Relaxed surfaces of Cu2MgSiTe3S (Cm)

Miller indices refer to the conventional cell with roughly a = 8.5 Å, b = 8.5 Å, c = 7.0 Å, beta = 125.7°. A slab's termination, or an adsorbate's site, needn't be the most stable one. Unless it was free, the lattice is the bulk crystal's, which may come from another functional.

A (010) slab with S added as an adsorbate (6 Cu, 3 Mg, 4 S, 3 Si and 9 Te atoms), relaxed in r2SCAN+rVV10 with the first 14 atoms held:
25
Lattice="6.968 0 0 -2.0633 6.7997 0 0 0 26.6801" pbc="T T F"
Te 2.514 0.808 5.728
Cu 0.407 0.412 6.838
Te 1.808 4.25 7.667
Si 1.47 6.755 7.792
S 5.62 0.686 8.022
Mg -0.354 2.838 8.567
Cu 4.837 6.799 9.774
Te 2.339 0.814 9.872
Cu 2.247 3.405 10.069
Te 4.758 4.232 10.079
Te 6.068 0.902 12.09
Si -0.901 3.459 12.09
S 1.245 3.968 12.09
Mg 1.472 6.441 12.09
Cu 2.337 3.284 13.954
Te 4.732 4.241 14.086
Te 2.216 0.729 14.301
Cu 6.727 0.012 14.486
S 5.454 0.927 16.218
Si 1.487 6.625 16.242
Te 1.835 4.137 16.316
Mg -0.895 3.502 16.44
Cu 4.766 6.428 17.226
Te 2.194 0.227 18.385
S -1.282 4.942 18.444

A (010) slab with S added as an adsorbate (6 Cu, 3 Mg, 4 S, 3 Si and 9 Te atoms), relaxed in r2SCAN+rVV10 with the first 14 atoms held:
25
Lattice="6.968 0 0 -2.0633 6.7997 0 0 0 26.6801" pbc="T T F"
Te 2.514 0.808 5.728
Cu 0.407 0.412 6.838
Te 1.808 4.25 7.667
Si 1.47 6.755 7.792
S 5.62 0.686 8.022
Mg -0.354 2.838 8.567
Cu 4.837 6.799 9.774
Te 2.339 0.814 9.872
Cu 2.247 3.405 10.069
Te 4.758 4.232 10.079
Te 6.068 0.902 12.09
Si -0.901 3.459 12.09
S 1.245 3.968 12.09
Mg 1.472 6.441 12.09
Cu 2.293 3.161 13.897
Te 4.7 4.227 14.048
Cu 6.757 0.002 14.435
Te 2.283 0.64 14.486
Te 1.571 4.153 16.09
S 5.555 0.69 16.274
Mg 5.837 3.133 16.354
Si 3.402 0.906 16.776
S 3.407 3.022 17.379
Cu 0.269 0.263 17.516
Te 0.249 6.572 18.696

A (010) slab with S added as an adsorbate (6 Cu, 3 Mg, 4 S, 3 Si and 9 Te atoms), relaxed in r2SCAN+rVV10 with the first 14 atoms held:
25
Lattice="6.968 0 0 -2.0633 6.7997 0 0 0 26.6801" pbc="T T F"
Te 2.514 0.808 5.728
Cu 0.407 0.412 6.838
Te 1.808 4.25 7.667
Si 1.47 6.755 7.792
S 5.62 0.686 8.022
Mg -0.354 2.838 8.567
Cu 4.837 6.799 9.774
Te 2.339 0.814 9.872
Cu 2.247 3.405 10.069
Te 4.758 4.232 10.079
Te 6.068 0.902 12.09
Si -0.901 3.459 12.09
S 1.245 3.968 12.09
Mg 1.472 6.441 12.09
Cu 2.308 3.604 14.076
Te 4.785 4.352 14.085
Cu 0.163 0.101 14.316
Te 2.547 1.007 14.297
S 5.893 0.646 16.149
Si 1.761 6.761 16.273
Te 1.374 4.294 16.385
Mg 5.64 3.115 16.471
Cu 1.156 0.867 16.591
Te 2.963 1.065 18.404
S 4.207 3.107 18.411

A (010) slab (6 Cu, 3 Mg, 3 S, 3 Si and 9 Te atoms), relaxed in r2SCAN+rVV10 with the first 14 atoms held:
24
Lattice="6.968 0 0 -2.0633 6.7997 0 0 0 26.6801" pbc="T T F"
Te 2.514 0.808 5.728
Cu 0.407 0.412 6.838
Te 1.808 4.25 7.667
Si 1.47 6.755 7.792
S 5.62 0.686 8.022
Mg -0.354 2.838 8.567
Cu 4.837 6.799 9.774
Te 2.339 0.814 9.872
Cu 2.247 3.405 10.069
Te 4.758 4.232 10.079
Te 6.068 0.902 12.09
Si -0.901 3.459 12.09
S 1.245 3.968 12.09
Mg 1.472 6.441 12.09
Cu 2.247 3.405 14.111
Te 4.755 4.236 14.099
Te 2.346 0.813 14.311
Cu 6.904 0.005 14.402
Mg -0.37 2.853 15.633
S 5.627 0.687 16.158
Si 1.477 6.755 16.392
Te 1.811 4.249 16.514
Cu 0.417 0.414 17.342
Te 2.524 0.811 18.455
